Relaxed structures: amorphous As29Ge19Si11Se41

A learned potential made each cell by melting and quenching, and DFT then relaxed it at 0 K.

A cell of the glass, with its volume free (As28Ge19Se40Si11), relaxed in r2SCAN+rVV10:
98
Lattice="13.9333 0 0 0 13.9333 0 0 0 13.9333" pbc="T T T"
As 11.765 2.678 0.096
Si 2.398 9.265 0.161
Si 12.815 10.2 0.239
Se 11.765 12.225 0.335
As 7.778 12.6 0.543
Si 9.114 7.057 0.58
Si 3.327 1.235 0.76
Ge 9.721 11.214 1.075
Se 1.142 1.393 1.416
Se 11.034 6.285 1.502
Se 8.769 0.54 1.731
Se 6.88 3.809 1.877
Se 2.403 5.128 1.905
Se 6.399 11.35 1.99
Se 12.841 9.013 2.109
Se 7.621 7.68 2.152
Se 4.894 0.88 2.3
Se 2.597 9.165 2.396
Si 1.344 3.269 2.729
Ge 0.611 10.713 2.874
As 13.274 4.491 3.012
Se 12.444 0.426 3.229
Ge 4.888 3.198 3.249
Ge 7.491 5.542 3.283
Ge 10.204 13.468 3.391
As 9.927 11.045 3.537
As 1.045 6.199 3.638
Ge 10.203 2.901 3.709
Ge 7.537 11.895 4.132
Se 2.576 12.599 4.292
Se 9.326 5.011 4.678
As 2.326 2.718 4.8
Se 5.8 6.083 4.885
As 12.314 3.499 5.031
As 4.897 12.898 4.971
Se 9.461 0.88 5.333
Se 6.237 2.294 5.271
As 13.732 10.375 5.348
As 13.326 13.669 5.381
As 2.274 5.077 5.533
As 11.821 7.139 5.545
Se 6.933 9.874 5.461
Ge 0.205 2.01 5.846
As 0.135 8.067 6.045
Si 1.873 11.264 6.015
Si 6.179 4.363 6.331
Si 5.219 11.02 6.438
Se 3.394 9.616 6.48
Ge 4.452 0.876 6.566
Ge 11.241 13.917 6.74
As 12.071 5.095 6.89
As 10.423 8.695 7.001
As 10.233 11.744 7.184
Ge 0.561 4.91 7.326
Se 8.052 4.459 7.656
Se 1.652 12.87 7.669
Se 4.479 4.476 7.839
Se 6.489 13.878 7.892
As 8.097 8.241 8.013
Se 0.716 2.642 8.079
Ge 13.917 8.245 8.503
Se 11.115 1.45 8.581
As 5.561 11.692 8.752
Ge 11.817 11.068 8.965
As 11.555 8.623 9.157
As 9.007 12.581 9.198
Ge 6.342 4.081 9.311
Se 1.026 6.218 9.255
Ge 7.775 10.455 9.262
Ge 0.235 11.782 9.257
Ge 6.027 1.592 9.709
Se 4.659 7.776 9.9
Se 1.276 9.73 9.883
Se 3.663 1.387 9.954
As 8.652 7.297 10.282
As 12.358 3.773 10.475
Ge 11.827 0.26 10.614
Ge 6.395 6.255 10.644
As 10.675 12.057 10.913
Se 0.204 13.575 10.858
Se 0.546 3.002 11.354
As 7.674 9.196 11.506
As 10.871 2.235 11.801
Se 6.666 0.797 11.851
Si 4.397 1.126 12.085
As 12.54 5.658 12.075
Si 4.151 7.799 12.15
Se 11.729 8.953 12.533
Se 5.616 6.206 12.893
Se 2.044 7.313 12.88
Se 8.722 5.278 13.109
Se 4.406 9.845 13.111
Se 3.821 2.981 13.297
As 9.515 9.208 13.345
Se 3.397 13.392 13.254
As 13.884 4.022 13.418
Se 0.914 10.897 13.397
Si 10.946 4.881 13.606

A cell of the glass, with its volume free (As30Ge19Se42Si11), relaxed in r2SCAN+rVV10:
102
Lattice="14.2448 0 0 0 14.2448 0 0 0 14.2448" pbc="T T T"
Se 13.112 4.504 0.071
Si 14.233 2.602 0.402
Se 12.388 7.673 0.438
Se 10.997 10.602 0.446
As 4.145 0.081 0.558
As 7.187 6.036 0.71
As 9.573 5.493 0.894
Se 12.563 1.205 0.991
As 9.516 2.905 1.095
Se 9.331 13.799 1.064
Se 7.181 2.202 1.168
As 13.078 9.754 1.43
Ge 13.933 13.42 1.365
As 4.657 12.101 1.569
Se 1.566 2.87 2.119
Se 1.447 6.998 2.134
Se 2.507 11.244 2.078
Si 10.462 12.124 2.115
Se 5.058 8.71 2.368
Se 4.517 4.468 3.018
Ge 6.73 5.4 3.065
As 11.924 8.572 3.226
Se 12.352 12.625 3.201
Ge 1.108 0.402 3.378
As 12.459 5.029 3.368
As 10.016 2.966 3.507
Se 8.99 10.999 3.456
Ge 13.827 7.041 3.568
Ge 3.161 9.553 3.847
Ge 0.124 3.627 3.88
As 9.096 0.715 4.035
As 6.452 7.754 4.015
Se 3.423 0.366 4.219
As 6.924 1.727 4.636
As 8.036 3.981 4.643
Se 13.831 1.619 4.902
Si 4.035 5.127 5.108
Se 0.721 12.3 5.115
As 1.647 4.937 5.386
Se 9.804 6.797 5.352
Se 12.353 9.739 5.406
Se 4.386 11.138 5.539
Si 2.956 12.835 5.581
As 11.439 5.04 5.688
Se 4.799 7.18 5.706
As 9.586 11.895 5.658
As 0.607 7.158 5.883
Se 7.55 13.085 6.281
As 8.523 1.059 6.416
Si 10.701 8.611 6.479
Se 4.562 3.721 6.845
Se 8.838 9.911 6.857
Si 12.967 6.235 7.074
As 2.145 3.309 7.17
Si 0.415 12.997 7.304
Se 13.098 0.433 7.56
Se 2.551 13.669 7.732
As 7.27 6.993 8.223
Ge 2.569 7.461 8.312
As 8.815 5.005 8.427
As 11.888 7.911 8.392
Se 13.899 11.11 8.368
Se 13.576 4.545 8.473
Ge 1.684 5.133 8.753
Se 10.445 12.299 9.082
Ge 4.881 6.515 9.307
Si 10.249 6.606 9.541
Ge 11.936 14.101 9.539
Se 6.514 11.422 9.602
As 8.488 8.102 10.118
Se 7.695 0.681 10.227
Se 11.24 2.027 10.187
As 7.333 4.486 10.309
Se 4.824 8.823 10.28
Ge 8.368 12.672 10.259
Se 1.339 8.107 10.462
As 2.546 11.477 10.618
Si 0.122 11.652 10.554
Se 2.01 4.26 10.93
Se 13.714 13.794 11.155
Se 3.041 13.77 11.311
Se 11.436 5.941 11.408
Ge 4.103 5.282 11.491
Ge 6.717 9.963 11.62
Ge 9.509 1.267 11.664
As 7.592 6.543 11.757
Si 3.117 8.506 11.822
Se 13.07 10.372 11.908
As 8.574 3.488 12.198
Se 8.669 11.927 12.476
As 5.114 13.504 12.648
Se 4.723 3.303 12.747
Si 9.597 5.541 12.71
As 2.552 10.545 12.932
Se 1.387 1.907 13.049
Ge 10.329 13.568 13.111
Se 3.79 6.903 13.279
Ge 12.646 12.36 13.344
As 4.888 11.156 13.404
Ge 1.901 13.805 13.702
Ge 6.718 3.858 13.833
Ge 0.358 6.598 14.108

A cell of the glass, with its volume free (As28Ge19Se40Si11), relaxed in r2SCAN+rVV10:
98
Lattice="13.9829 0 0 0 13.9829 0 0 0 13.9829" pbc="T T T"
As 6.961 13.738 0.099
Se 3.975 1.686 0.216
As 7.901 11.453 0.202
Si 5.557 3.357 0.304
As 4.062 11.57 0.324
Se 4.839 5.501 0.558
As 13.72 6.283 0.738
As 5.884 9.903 0.793
Ge 1.978 10.158 0.922
Se 11.236 8.79 0.999
Si 12.662 10.582 0.99
Se 10.551 3.889 1.19
Se 11.506 12.529 1.404
Se 2.711 8.023 1.833
Ge 0.277 1.583 1.902
Se 7.009 3.147 2.014
Si 1.301 3.753 2.015
As 9.362 11.89 2.273
Ge 7.079 0.796 2.382
Si 3.586 1.386 2.464
Se 0.322 10.877 2.645
Se 1.851 13.903 2.558
Ge 10.012 9.64 2.948
As 13.844 5.339 3.043
Se 8.269 6.427 3.021
As 6.253 10.555 3.146
Ge 11.93 3.779 3.154
Se 3.103 3.443 3.369
Ge 13.661 8.527 3.547
Se 9.122 0.981 3.648
Se 12.68 1.573 3.639
Se 5.151 0.225 3.669
Ge 7.843 8.698 3.764
Si 3.104 8.571 4.045
Se 4.115 10.617 4.272
Se 4.581 6.919 4.495
Si 9.666 6.123 4.825
As 11.673 9.677 4.766
Se 10.481 4.016 5.032
Se 1.331 8.594 5.442
As 11.553 7.363 5.582
Si 9.021 0.242 5.824
Se 0.139 12.269 6.023
Se 7.655 8.714 6.149
As 8.49 11.899 6.169
Se 11.168 0.608 6.549
Se 3.867 2.029 6.458
As 6.252 4.783 6.454
Ge 8.095 6.38 6.582
Ge 4.545 6.5 6.863
Se 7.68 1.555 7.105
Ge 13.009 10.397 7.144
Se 0.187 2.941 7.152
As 10.549 11.389 7.515
Se 2.582 5.387 7.553
Ge 1.927 1.454 7.717
As 5.1 13.304 7.693
Ge 1.352 13.082 7.842
Ge 10.814 7.703 7.953
Ge 3.946 3.541 8.336
Se 5.053 8.36 8.346
As 3.287 11.603 8.35
As 7.245 12.079 8.371
Ge 10.497 13.552 8.627
Se 8.999 6.311 8.736
Se 6.206 4.148 8.762
Se 10.816 3.445 8.907
Se 12.831 6.883 8.975
As 9.768 9.691 9.047
As 8.157 0.286 9.12
Ge 12.875 2.115 9.094
As 13.783 10.253 9.576
Ge 13.961 12.644 9.823
As 4.926 0.485 9.948
As 2.924 2.023 9.957
Ge 12.047 4.992 10.173
Si 4.579 7.681 10.496
As 0.175 3.801 10.553
As 3.452 12.564 10.604
As 12.007 13.897 10.562
As 11.621 9.739 10.695
Se 3.519 5.689 10.936
Se 6.32 10.658 11.183
Se 3.009 9.023 11.566
Se 1.459 13.369 11.596
Se 6.512 7.334 11.686
Ge 8.999 12.389 11.904
Si 4.325 10.836 12.017
As 11.423 11.814 11.958
Se 10.784 5.772 12.094
Se 6.402 3.455 12.156
Si 5.347 5.492 12.301
As 13.652 3.359 12.874
Se 0.154 10.258 13.246
Se 9.135 0.451 13.339
Se 13.341 1.128 13.713
As 1.522 4.684 13.837
Si 12.007 4.873 13.766

A cell of the glass, with its volume free (As30Ge19Se42Si11), relaxed in r2SCAN+rVV10:
102
Lattice="14.0933 0 0 0 14.0933 0 0 0 14.0933" pbc="T T T"
Se 7.84 13.423 0.09
Se 10.644 10.71 0.156
Ge 9.842 0.563 0.437
Se 3.719 5.367 0.49
Se 9.287 2.889 0.862
Se 11.806 5.857 1.248
Si 3.901 10.711 1.199
Si 7.057 2.657 1.317
Se 6.17 10.63 1.391
Se 3.054 12.844 1.462
As 13.186 13.818 1.796
As 0.852 4.043 2.108
Se 2.253 2.036 2.156
As 12.779 2.825 2.162
Se 6.508 4.701 2.194
As 10.389 7.44 2.383
Se 13.56 11.48 2.358
As 10.808 13.682 2.434
Se 6.716 0.996 2.841
Se 2.637 9.629 2.767
Si 1.669 11.695 2.885
As 12.114 8.677 3.641
Se 6.754 8.057 3.747
Ge 13.669 1.065 3.833
Se 8.888 10.995 3.775
Ge 10.384 1.492 3.985
Ge 9.926 5.622 4.036
Se 11.568 3.756 4.107
Ge 7.791 4.328 4.173
Se 3.5 6.143 4.22
As 3.222 2.196 4.383
As 7.986 1.86 4.667
Se 5.322 12.516 4.907
Ge 10.534 9.922 5.042
Se 1.44 12.589 4.978
Si 5.441 6.891 5.179
Ge 7.263 9.893 5.34
Ge 3.386 13.957 5.29
As 0.965 2.431 5.398
Se 11.955 0.633 5.534
Se 0.051 5.797 5.579
Ge 12.477 7.491 5.772
Se 6.615 5.162 6.104
Ge 2.188 6.804 6.128
As 2.881 9.193 6.274
Se 12.037 11.293 6.31
As 10.465 6.222 6.356
As 9.249 8.4 6.643
As 5.72 1.657 6.88
Ge 6.293 13.315 6.939
As 5.096 8.431 6.987
Se 8.673 13.12 6.993
As 0.587 1.084 7.424
Si 2.822 0.297 7.637
Ge 12.483 9.313 7.553
Ge 12.905 4.325 7.726
Se 7.656 2.672 7.848
Se 2.771 5.523 8.062
Si 8.794 0.772 8.476
Se 10.968 1.432 8.521
Ge 2.373 9.975 8.568
As 0.745 3.188 8.659
Se 5.614 11.934 8.738
Se 4.232 1.697 8.768
Si 4.284 7.078 8.77
As 10.405 8.944 8.818
Ge 3.238 12.32 8.835
Se 13.731 12.34 9.219
As 9.405 5.015 9.326
Se 13.243 6.26 9.301
As 14.091 9.951 9.364
Si 11.053 6.775 9.711
Se 5.73 5.746 9.909
As 10.778 3.117 10.201
Se 3.463 8.631 10.224
Se 7.88 0.285 10.496
As 7.264 7.303 11.018
Se 0.347 1.323 11.195
Se 3.109 12.746 11.176
As 10.61 12.715 11.219
Ge 0.764 13.053 11.249
Ge 12.375 9.154 11.259
As 3.215 3.744 11.42
As 9.086 2.001 11.686
As 8.687 5.401 11.68
Se 7.147 10.759 11.765
As 10.401 7.251 11.951
As 11.11 0.678 12.443
Si 12.059 11.243 12.478
Se 12.765 4.207 12.617
As 2.266 5.742 12.663
As 2.011 1.989 12.801
As 5.139 4.252 12.947
Ge 8.994 11.844 12.869
Se 13.735 8.08 12.998
Si 12.224 6.38 13.163
Se 0.069 11.871 13.189
Se 3.673 9.772 13.255
Se 6.615 7.478 13.351
Si 5.971 9.676 13.41
Ge 0.825 4.011 13.672
Se 5.592 2.034 13.778

A cell of the glass, with its volume free (As28Ge19Se40Si11), relaxed in r2SCAN+rVV10:
98
Lattice="13.971 0 0 0 13.971 0 0 0 13.971" pbc="T T T"
Ge 1.335 9.854 0.023
Se 4.808 7.791 0.124
Se 3.525 10.757 0.058
Ge 9.839 6.15 0.624
Se 13.822 11.586 0.656
As 3.417 13.063 0.876
Se 5.113 1.594 0.971
Si 6.491 6.559 1.031
Se 8.301 7.968 0.995
As 12.024 2.04 1.214
Se 11.906 7.154 1.241
As 8.885 3.98 1.378
Se 1.238 8.181 1.678
As 6.613 10.963 1.737
Si 8.579 12.343 1.835
As 0.054 0.643 1.967
As 12.825 3.948 2.565
Se 8.25 0.5 2.675
Se 2.478 3.873 2.704
As 5.071 12.658 2.69
Ge 4.754 2.955 3.026
Se 10.374 11.678 3.115
As 5.942 5.892 3.25
Ge 13.679 9.172 3.281
As 0.666 2.532 3.466
Si 8.101 4.905 3.477
Ge 2.188 13.415 3.5
As 3.27 11.197 3.568
Ge 10.871 3.272 3.98
As 9.341 6.861 4.123
Si 9.792 13.65 4.145
Se 11.638 0.975 4.448
Se 13.753 6.909 4.382
Ge 3.974 1.047 4.46
As 7.058 7.744 4.652
Se 7.937 3.386 5.178
Se 3.292 7.017 5.162
Se 0.634 13.343 5.42
Se 0.967 9.978 5.821
Si 1.258 7.705 5.878
Ge 0.44 1.733 6.022
Se 12.078 4.472 5.993
Ge 3.23 10.986 6.003
Se 5.416 13.878 5.996
Se 8.654 13.211 6.059
Se 2.897 2.376 6.233
As 5.901 4.372 6.15
Ge 10.464 6.341 6.26
As 11.564 8.487 6.783
As 9.308 9.571 6.814
As 6.728 6.633 6.858
As 10.401 11.814 6.969
Ge 4.485 7.579 7.151
As 5.106 9.961 7.249
Ge 4.244 0.985 7.906
As 2.905 12.665 7.875
Si 11.181 3.834 8.041
Se 0.736 7.009 8.008
Se 6.482 3.208 8.19
Se 9.431 5.264 8.188
Se 10.822 1.599 8.271
Se 7.358 12.314 8.793
Ge 2.934 6.78 8.926
Se 13.009 11.416 8.884
Se 2.859 4.414 9.238
As 11.427 8.05 9.217
As 3.89 10.781 9.247
Se 0.658 1.199 9.289
As 9.299 9.388 9.325
As 9.678 11.892 9.394
Ge 0.917 12.78 9.393
Se 12.803 4.229 9.587
Si 12.533 1.969 9.782
Ge 5.096 4.087 9.918
Ge 13.039 9.515 10.343
Ge 5.941 11.513 10.52
Se 5.954 6.129 10.824
As 3.262 8.192 10.925
Se 5.485 2.236 11.316
Se 1.823 12.184 11.507
Ge 1.003 8.759 11.74
As 11.621 1.636 11.912
Se 6.969 9.826 11.868
Se 0.058 6.594 12.121
Se 12.092 13.287 12.183
Se 10.387 5.902 12.283
Si 4.19 6.509 12.319
Se 11.6 9.54 12.349
Se 5.627 13.062 12.34
Si 12.04 7.358 12.91
Si 0.261 13.131 12.952
Se 3.197 4.627 13.145
As 13.327 2.8 13.234
Ge 5.23 3.363 13.406
Si 6.97 11.534 13.399
As 7.235 4.777 13.622
Se 9.137 12.243 13.606
As 1.187 1.213 13.785

A cell of the glass, with its volume free (As30Ge19Se42Si11), relaxed in r2SCAN+rVV10:
102
Lattice="14.1496 0 0 0 14.1496 0 0 0 14.1496" pbc="T T T"
Se 5.682 9.919 0.411
Se 7.109 13.575 0.64
As 2.277 2.882 0.91
Si 13.041 13.163 1.032
Ge 6.064 5.038 1.117
Si 5.484 12.055 1.1
Se 1.044 13.851 1.222
Ge 10.009 1 1.334
Se 2.336 10.192 1.289
Ge 0.665 6.551 1.526
Se 7.55 6.824 1.543
As 10.694 4.418 1.631
As 9.167 12.905 1.663
As 12.631 10.88 1.759
Se 4.24 1.798 1.981
Se 12.225 0.823 2.191
As 8.805 2.943 2.305
Se 10.818 7.957 2.403
As 2.548 4.78 2.482
Si 9.45 6.153 2.706
Si 0.639 10.475 2.797
Ge 4.848 3.852 2.975
Se 13.398 5.401 3.342
Se 4.852 11.819 3.318
Se 7.761 9.613 3.627
Se 1.187 8.477 3.762
Se 6.669 0.808 3.85
As 11.505 11.539 3.873
Ge 10.117 9.51 4.12
Ge 8.779 13.657 4.054
Si 1.014 4.273 4.256
As 7.044 11.799 4.332
Se 0.861 12.04 4.454
As 9.675 3.164 4.617
Se 0.263 2.208 4.823
Ge 13.248 7.64 4.896
As 9.207 5.593 5.025
As 6.734 6.117 5.06
Ge 7.495 2.332 5.432
As 5.613 3.961 5.36
Se 3.437 6.679 5.463
As 13.26 10.73 5.485
Se 11.762 0.118 6.126
Si 1.703 5.384 6.197
Se 10.379 8.544 6.298
As 9.189 11.951 6.587
As 6.753 11.572 6.834
Se 14.096 6.509 6.983
Ge 0.801 2.194 7.168
Ge 12.59 12.217 7.356
Se 1.564 14.108 7.358
Ge 9.88 0.002 7.518
As 6.682 6.868 7.477
Ge 4.273 7.716 7.461
Se 3.468 10 7.478
Se 2.555 3.743 7.563
As 7.979 1.556 7.759
As 10.686 10.462 7.824
Ge 6.408 13.808 7.896
Se 5.892 4.822 8.462
Se 13.272 2.704 8.794
As 7.919 9.336 9.246
As 0.392 13.193 9.201
Se 0.145 9.389 9.262
Si 2.449 9.318 9.418
Se 3.195 7.13 9.502
As 4.618 14.089 9.658
Se 10.678 0.102 9.822
Si 12.888 0.686 9.8
As 6.2 12.168 9.818
As 9.393 7.51 10.153
As 9.317 11.198 10.238
Se 8.858 3.656 10.561
Ge 6.827 4.99 10.655
Se 13.024 6.026 10.661
As 6.176 8.794 10.937
Si 13.773 8.142 11.121
Se 3.144 10.739 11.103
Se 6.096 1.103 11.171
Se 2.044 4.169 11.228
As 1.557 14.062 11.351
Ge 10.208 9.349 11.623
As 7.761 12.458 11.727
As 7.635 6.984 11.845
Ge 5.471 3.291 11.908
As 1.04 11.696 11.949
As 13.549 0.895 12.145
Si 0.51 5.559 12.2
Se 1.428 7.678 12.458
Se 12.417 9.293 12.535
Ge 7.09 10.284 12.658
Si 9.085 3.435 12.797
Se 12.43 13.016 12.961
Se 10.033 1.401 13.09
Ge 3.444 4.003 13.139
Se 10.183 5.227 13.544
Se 9.072 9.452 13.687
Se 4.474 6.119 13.8
Se 4.147 13.246 13.823
Se 6.957 3.092 13.855
Se 13.959 4.644 14.123
Ge 2.079 12.129 14.125
